Relaxed surfaces of AlF3 (Cmcm)

Miller indices refer to the conventional cell with roughly a = 6.9 Å, b = 12.0 Å, c = 7.1 Å. A slab's termination, or an adsorbate's site, needn't be the most stable one. Unless it was free, the lattice is the bulk crystal's, which may come from another functional.

A (001) slab (24 Al and 72 F atoms), relaxed in r2SCAN:
96
Lattice="6.8997 0 0 -0.056 11.9828 0 0 0 28.0877" pbc="T T F"
F 1.615 2.627 6.902
F 6.505 6.014 6.922
F 2.006 9.278 6.945
F 4.683 1.237 8.416
F 6.775 9.495 8.443
F 4.594 10.707 8.397
Al 1.705 2.979 8.523
F 3.511 3.42 8.462
F 1.248 4.699 8.511
Al -0.018 5.994 8.538
F 1.252 7.284 8.533
Al 1.688 9.008 8.555
F 6.81 2.471 8.807
F 2.263 1.227 8.927
Al 5.135 2.961 8.892
F 5.602 4.642 8.89
F 5.6 7.346 8.913
F 3.468 8.566 8.923
Al 5.152 9.032 8.914
Al 3.437 11.974 8.935
F 2.163 10.782 8.964
F 1.822 3.173 10.405
F 0.189 5.977 10.403
F 1.411 8.919 10.425
F 4.856 2.699 10.584
F 5.282 9.424 10.6
F 3.867 11.956 10.618
F 2.234 1.258 12.027
F 5.582 4.7 12.02
F 5.606 7.3 12.001
F 3.417 8.534 12.043
F 6.868 2.496 12.06
F 2.151 10.74 12.055
Al 1.704 2.983 12.18
Al 6.853 5.991 12.153
Al 1.68 8.995 12.191
Al 5.156 2.987 12.353
F 1.2 4.701 12.399
F 1.228 7.259 12.386
Al 5.131 8.994 12.363
Al 3.403 11.98 12.398
F 3.423 3.468 12.47
F -0.035 9.462 12.514
F 4.712 1.262 12.635
F 4.636 10.701 12.661
F 6.518 6.012 13.945
F 1.57 2.681 13.981
F 1.966 9.165 13.99
F 3.096 0.021 14.143
F 5.444 3.173 14.098
F 4.991 8.672 14.107
F 1.214 4.71 15.426
F 1.235 7.253 15.452
F 3.442 3.471 15.573
F 6.845 9.459 15.618
F 4.706 1.268 15.702
Al 1.71 3.003 15.725
Al -0.019 5.989 15.69
Al 1.678 8.978 15.735
F 4.622 10.692 15.688
Al 3.431 0 15.935
Al 5.157 3.004 15.897
Al 5.126 8.974 15.908
F -0.005 2.543 16.045
F 5.629 4.748 16.033
F 3.391 8.488 16.028
F 2.184 1.308 16.087
F 5.656 7.249 16.06
F 2.105 10.691 16.068
F 1.86 3.433 17.488
F 0.446 5.964 17.47
F 1.378 8.69 17.504
F 4.888 2.927 17.662
F 5.244 9.164 17.683
F 3.611 11.968 17.685
F 5.641 4.79 19.124
F 2.178 1.355 19.175
F 0.046 2.574 19.165
Al 1.731 3.041 19.173
Al 0.015 5.982 19.153
F 5.685 7.219 19.16
Al 1.657 8.952 19.195
F 2.124 10.633 19.198
F 3.332 8.462 19.281
Al 3.46 0.003 19.55
Al 5.166 3.017 19.533
F 4.73 1.292 19.555
F 3.353 3.504 19.644
Al 5.127 8.971 19.565
F 0.033 9.412 19.626
F 4.669 10.691 19.577
F 1.172 4.716 19.691
F 1.206 7.228 19.672
F 5.484 3.287 21.143
F 3.083 0.022 21.166
F 5.037 8.619 21.186

A (011) slab (24 Al and 72 F atoms), relaxed in r2SCAN with the first 34 atoms held:
96
Lattice="6.9277 0 0 0 13.8785 0 0 0 26.1032" pbc="T T F"
F 2.189 1.192 11.081
F 4.739 1.192 11.081
F 1.921 3.708 11.387
F 5.006 3.708 11.387
Al 3.464 0 11.529
Al 0 6.939 11.529
F 1.921 10.171 11.67
F 5.006 10.171 11.67
F 2.189 12.686 11.977
F 4.739 12.686 11.977
F 1.275 5.975 12.361
F 5.652 5.975 12.361
F 0 11.557 12.617
F 0 8.126 12.884
F 3.464 4.872 13.046
F 0 3.876 13.058
Al 1.732 4.374 13.052
Al 5.196 4.374 13.052
Al 1.732 11.313 13.052
Al 5.196 11.313 13.052
F 3.464 0.621 13.219
F 3.464 11.069 13.486
F 2.189 2.772 13.742
F 4.739 2.772 13.742
F 1.275 9.939 14.127
F 5.652 9.939 14.127
F 1.543 12.455 14.433
F 5.385 12.455 14.433
Al 3.464 1.808 14.575
Al 0 8.747 14.575
F 1.543 5.039 14.716
F 5.385 5.039 14.716
F 1.275 7.555 15.022
F 5.652 7.555 15.022
F 3.477 7.809 6.143
F 0.263 0.087 6.694
F 2.922 12.004 7.085
F 6.917 6.014 7.391
Al 3.454 7.794 7.768
F 5.108 13.055 7.974
Al 6.674 0.126 8.247
F 4.9 8.627 8.367
F 2.062 8.715 8.351
Al 3.688 12.134 8.525
Al 0.001 4.981 8.637
F 3.4 6.36 8.596
F 1.228 1.393 8.701
F 5.572 1.488 8.663
F 1.322 3.923 8.843
F 5.566 3.969 8.866
F 4.805 10.964 9.234
F 2.355 11.05 9.346
F 3.441 2.727 9.529
F 0.16 13.125 9.604
F 0.023 9.82 9.783
F 3.425 13.295 9.82
Al 1.701 2.494 9.986
Al 5.163 2.558 10.018
Al 5.191 9.43 10.023
Al 1.796 9.503 10.005
F 0.011 5.751 10.162
F 3.485 8.93 10.283
F 6.899 2.501 10.514
F 5.661 7.846 10.684
F 1.263 7.882 10.674
F 2.197 0.901 15.419
F 4.727 0.865 15.429
F 3.435 6.246 15.589
F 0.021 13.696 15.82
F 3.475 2.996 15.941
Al 1.699 6.189 16.085
Al 5.165 6.253 16.117
Al 5.26 13.123 16.098
Al 1.727 13.196 16.08
F 6.889 9.331 16.283
F 3.487 12.805 16.32
F 3.624 9.501 16.499
F 6.905 6.02 16.574
F 5.819 11.575 16.757
F 1.341 11.662 16.869
F 2.102 4.778 17.237
F 4.786 4.824 17.261
F 2.108 7.259 17.44
F 4.692 7.354 17.402
F 6.864 2.387 17.507
Al 3.464 3.766 17.466
Al 0.224 10.492 17.578
F 1.436 0.12 17.736
F 5.526 0.033 17.752
Al 3.21 8.622 17.856
F 1.644 9.571 18.129
Al 6.918 0.953 18.336
F 3.453 2.733 18.712
F 6.386 10.622 19.018
F 3.726 8.66 19.409
F 0.013 0.939 19.96
